Relaxed structures: CrB2

Biaxial strain was applied to CrB2 in the (10-10) plane. Positive strain is tensile. The atoms and the rest of the lattice relaxed, so that the only stress is the imposed one.

CrB2 (R-3m), relaxed in r2SCAN (VASP):
{"group": "R-3m", "cell": {"a": 2.907, "c": 19.108}, "sites": [["B", "6c", 0, 0, 0.1833], ["B", "6c", 0, 0, 0.3331], ["Cr", "6c", 0, 0, 0.074]]}

CrB2 (R-3m), relaxed in OFR2 (VASP):
{"group": "R-3m", "cell": {"a": 2.909, "c": 19.084}, "sites": [["B", "6c", 0, 0, 0.1836], ["B", "6c", 0, 0, 0.3331], ["Cr", "6c", 0, 0, 0.074]]}

CrB2 (R-3m), -2.4% biaxial strain in the (10-10) plane, relaxed in r2SCAN (VASP):
{"group": "C2/m", "cell": {"a": 5.087, "b": 2.837, "c": 6.441, "beta": 105.18}, "sites": [["B", "4i", 0.1657, 0.5, 0.0009], ["B", "4i", 0.1813, 0, 0.5511], ["Cr", "4i", 0.0737, 0, 0.2215]]}

CrB2 (R-3m), -2.4% biaxial strain in the (10-10) plane, relaxed in PBEsol (Quantum ESPRESSO):
{"group": "C2/m", "cell": {"a": 5.067, "b": 2.825, "c": 6.416, "beta": 105.17}, "sites": [["B", "4i", 0.1658, 0.5, 0.0013], ["B", "4i", 0.1813, 0, 0.5516], ["Cr", "4i", 0.0735, 0, 0.2214]]}

CrB2 (R-3m), -2.4% biaxial strain in the (10-10) plane, relaxed in OFR2 (VASP):
{"group": "C2/m", "cell": {"a": 5.094, "b": 2.839, "c": 6.434, "beta": 105.21}, "sites": [["B", "4i", 0.1657, 0.5, 0.0009], ["B", "4i", 0.1815, 0, 0.5519], ["Cr", "4i", 0.0737, 0, 0.2214]]}

CrB2 (R-3m), -1.2% biaxial strain in the (10-10) plane, relaxed in r2SCAN (VASP):
{"group": "C2/m", "cell": {"a": 5.06, "b": 2.872, "c": 6.514, "beta": 104.97}, "sites": [["B", "4i", 0.1663, 0.5, 0.0008], ["B", "4i", 0.1823, 0, 0.5504], ["Cr", "4i", 0.0739, 0, 0.2218]]}

CrB2 (R-3m), -1.2% biaxial strain in the (10-10) plane, relaxed in PBEsol (Quantum ESPRESSO):
{"group": "C2/m", "cell": {"a": 5.039, "b": 2.86, "c": 6.489, "beta": 104.96}, "sites": [["B", "4i", 0.1664, 0.5, 0.0012], ["B", "4i", 0.1824, 0, 0.551], ["Cr", "4i", 0.0738, 0, 0.2217]]}

CrB2 (R-3m), -1.2% biaxial strain in the (10-10) plane, relaxed in OFR2 (VASP):
{"group": "C2/m", "cell": {"a": 5.065, "b": 2.874, "c": 6.507, "beta": 105.0}, "sites": [["B", "4i", 0.1663, 0.5, 0.0008], ["B", "4i", 0.1826, 0, 0.5513], ["Cr", "4i", 0.0738, 0, 0.2217]]}

CrB2 (R-3m), +1.2% biaxial strain in the (10-10) plane, relaxed in r2SCAN (VASP):
{"group": "C2/m", "cell": {"a": 5.011, "b": 2.942, "c": 6.66, "beta": 104.55}, "sites": [["B", "4i", 0.1676, 0.5, 0.0008], ["B", "4i", 0.1841, 0, 0.5492], ["Cr", "4i", 0.0741, 0, 0.2224]]}

CrB2 (R-3m), +1.2% biaxial strain in the (10-10) plane, relaxed in PBEsol (Quantum ESPRESSO):
{"group": "C2/m", "cell": {"a": 4.987, "b": 2.929, "c": 6.634, "beta": 104.55}, "sites": [["B", "4i", 0.1678, 0.5, 0.0011], ["B", "4i", 0.1845, 0, 0.5498], ["Cr", "4i", 0.0742, 0, 0.2225]]}

CrB2 (R-3m), +1.2% biaxial strain in the (10-10) plane, relaxed in OFR2 (VASP):
{"group": "C2/m", "cell": {"a": 5.013, "b": 2.944, "c": 6.652, "beta": 104.58}, "sites": [["B", "4i", 0.1676, 0.5, 0.0008], ["B", "4i", 0.1845, 0, 0.5501], ["Cr", "4i", 0.0741, 0, 0.2224]]}

CrB2 (R-3m), +2.4% biaxial strain in the (10-10) plane, relaxed in r2SCAN (VASP):
{"group": "C2/m", "cell": {"a": 4.987, "b": 2.977, "c": 6.732, "beta": 104.34}, "sites": [["B", "4i", 0.1683, 0.5, 0.0008], ["B", "4i", 0.1849, 0, 0.5485], ["Cr", "4i", 0.0741, 0, 0.2229]]}

CrB2 (R-3m), +2.4% biaxial strain in the (10-10) plane, relaxed in PBEsol (Quantum ESPRESSO):
{"group": "C2/m", "cell": {"a": 4.962, "b": 2.964, "c": 6.706, "beta": 104.34}, "sites": [["B", "4i", 0.1685, 0.5, 0.0011], ["B", "4i", 0.1854, 0, 0.5492], ["Cr", "4i", 0.0744, 0, 0.223]]}

CrB2 (R-3m), +2.4% biaxial strain in the (10-10) plane, relaxed in OFR2 (VASP):
{"group": "C2/m", "cell": {"a": 4.988, "b": 2.979, "c": 6.724, "beta": 104.37}, "sites": [["B", "4i", 0.1683, 0.5, 0.0007], ["B", "4i", 0.1854, 0, 0.5495], ["Cr", "4i", 0.0742, 0, 0.2229]]}

CrB2 (R-3m), +2.4% biaxial strain in the (10-10) plane, other dimensions held, relaxed in r2SCAN (VASP):
{"group": "C2/m", "cell": {"a": 5.035, "b": 2.977, "c": 6.735, "beta": 104.43}, "sites": [["B", "4i", 0.1678, 0.5, 0.0008], ["B", "4i", 0.1842, 0, 0.5482], ["Cr", "4i", 0.0739, 0, 0.2225]]}

CrB2 (R-3m), +2.4% biaxial strain in the (10-10) plane, other dimensions held, relaxed in PBEsol (Quantum ESPRESSO):
{"group": "C2/m", "cell": {"a": 5.013, "b": 2.964, "c": 6.709, "beta": 104.42}, "sites": [["B", "4i", 0.168, 0.5, 0.0011], ["B", "4i", 0.1845, 0, 0.5489], ["Cr", "4i", 0.0742, 0, 0.2227]]}

CrB2 (R-3m), +2.4% biaxial strain in the (10-10) plane, other dimensions held, relaxed in OFR2 (VASP):
{"group": "C2/m", "cell": {"a": 5.038, "b": 2.979, "c": 6.727, "beta": 104.46}, "sites": [["B", "4i", 0.1679, 0.5, 0.0007], ["B", "4i", 0.1846, 0, 0.5492], ["Cr", "4i", 0.074, 0, 0.2225]]}
